Relaxed surfaces of Y2N (R-3m)

Miller indices refer to the conventional cell with roughly a = 3.5 Å, c = 17.7 Å. A slab's termination, or an adsorbate's site, needn't be the most stable one. Unless it was free, the lattice is the bulk crystal's, which may come from another functional.

A (0001) slab with H added as an adsorbate (HN6Y12), relaxed in RPBE with the first 9 atoms held:
19
Lattice="0 6.0781 0 -5.2637 3.039 0 0 0 23.8788" pbc="T T F"
Y -3.509 2.026 6.323
Y 0 2.026 6.323
Y -1.755 5.065 6.323
N -1.755 1.013 7.748
N -3.509 4.052 7.748
N 0 4.052 7.748
Y 0 0 9.037
Y -1.755 3.039 9.037
Y -3.509 6.078 9.037
Y 0 4.052 12.312
Y -1.755 1.013 12.356
Y -3.509 4.052 12.356
N -1.727 3.055 13.653
N 0 6.046 13.653
N -3.537 6.094 13.653
Y 0 2.075 15.051
Y -1.712 5.04 15.051
Y -3.552 8.08 15.051
H 0 4.052 16.065

A (0001) slab with H added as an adsorbate (HN6Y12), relaxed in RPBE with the first 9 atoms held:
19
Lattice="0 6.0781 0 -5.2637 3.039 0 0 0 23.8788" pbc="T T F"
Y -3.509 2.026 6.323
Y 0 2.026 6.323
Y -1.755 5.065 6.323
N -1.755 1.013 7.748
N -3.509 4.052 7.748
N 0 4.052 7.748
Y 0 0 9.037
Y -1.755 3.039 9.037
Y -3.509 6.078 9.037
Y -1.77 1.022 12.385
Y 0 4.034 12.385
Y -3.493 4.061 12.385
N 0 0 13.615
N -1.755 3.039 13.655
N -3.509 6.078 13.655
Y 0 1.952 15.109
Y -3.573 2.063 15.109
Y -1.691 5.102 15.109
H 0 0 16.314

A (0001) slab with OH added as an adsorbate (HN6OY12), relaxed in RPBE with the first 9 atoms held:
20
Lattice="0 6.0781 0 -5.2637 3.039 0 0 0 23.8788" pbc="T T F"
Y -3.509 2.026 6.323
Y 0 2.026 6.323
Y -1.755 5.065 6.323
N -1.755 1.013 7.748
N -3.509 4.052 7.748
N 0 4.052 7.748
Y 0 0 9.037
Y -1.755 3.039 9.037
Y -3.509 6.078 9.037
Y -1.755 1.014 12.305
Y -3.51 4.053 12.366
Y -0.001 4.053 12.367
N -0.036 0.022 13.674
N -1.755 2.999 13.674
N -3.474 6.1 13.674
Y -3.453 1.994 15.055
Y -0.057 1.994 15.055
Y -1.755 5.131 15.056
O -1.755 1.014 16.383
H -1.756 1.015 17.353

A (0001) slab with OH added as an adsorbate (HN6OY12), relaxed in RPBE with the first 9 atoms held:
20
Lattice="0 6.0781 0 -5.2637 3.039 0 0 0 23.8788" pbc="T T F"
Y -3.509 2.026 6.323
Y 0 2.026 6.323
Y -1.755 5.065 6.323
N -1.755 1.013 7.748
N -3.509 4.052 7.748
N 0 4.052 7.748
Y 0 0 9.037
Y -1.755 3.039 9.037
Y -3.509 6.078 9.037
Y -1.77 1.022 12.359
Y 0 4.035 12.359
Y -3.494 4.061 12.359
N 0 0.001 13.606
N -1.755 3.04 13.64
N -3.509 6.079 13.64
Y 0 1.969 15.079
Y -3.559 2.056 15.079
Y -1.704 5.095 15.079
O 0 0.001 16.432
H 0 0.001 17.402

A (0001) slab with N added as an adsorbate (N7Y12), relaxed in RPBE with the first 9 atoms held:
19
Lattice="0 6.0781 0 -5.2637 3.039 0 0 0 23.8788" pbc="T T F"
Y -3.509 2.026 6.323
Y 0 2.026 6.323
Y -1.755 5.065 6.323
N -1.755 1.013 7.748
N -3.509 4.052 7.748
N 0 4.052 7.748
Y 0 0 9.037
Y -1.755 3.039 9.037
Y -3.509 6.078 9.037
Y -1.749 1.01 12.305
Y -3.504 4.049 12.411
Y -5.258 7.088 12.411
N -0.039 0.022 13.561
N -1.748 2.984 13.561
N -3.459 6.1 13.561
Y -3.419 1.974 15.167
Y -0.081 1.974 15.167
Y -1.75 5.162 15.167
N -1.75 1.01 16.105
